Relaxed structures from a DFT study of gaseous GeH(OH); name: hydrido(hydroxo)germanium

They can include metastable forms and fragments. An ion may have rearranged or come apart. Learned potentials proposed many of the starting structures.

The neutral form of GeH(OH) (1 Ge, 2 H and 1 O atoms, singlet), relaxed in ωB97X-D3(BJ):
4
pbc="F F F"
Ge -0.533 -0.803 0.193
H 0.908 -1.469 0.306
O 0.155 0.805 -0.184
H -0.53 1.467 -0.315

The cation of GeH(OH) (1 Ge, 2 H and 1 O atoms, charge +1, doublet), relaxed in ωB97X-D3(BJ):
4
pbc="F F F"
Ge -0.249 -0.831 0.106
H 1.163 -1.472 0.348
O -0.091 0.845 -0.142
H -0.822 1.458 -0.313

The anion of GeH(OH) (1 Ge, 2 H and 1 O atoms, charge -1, doublet), relaxed in ωB97X-D3(BJ):
4
pbc="F F F"
Ge -0.696 -0.405 0.86
H 0.322 -1.455 0.121
O -0.167 1.076 -0.201
H 0.54 0.784 -0.779
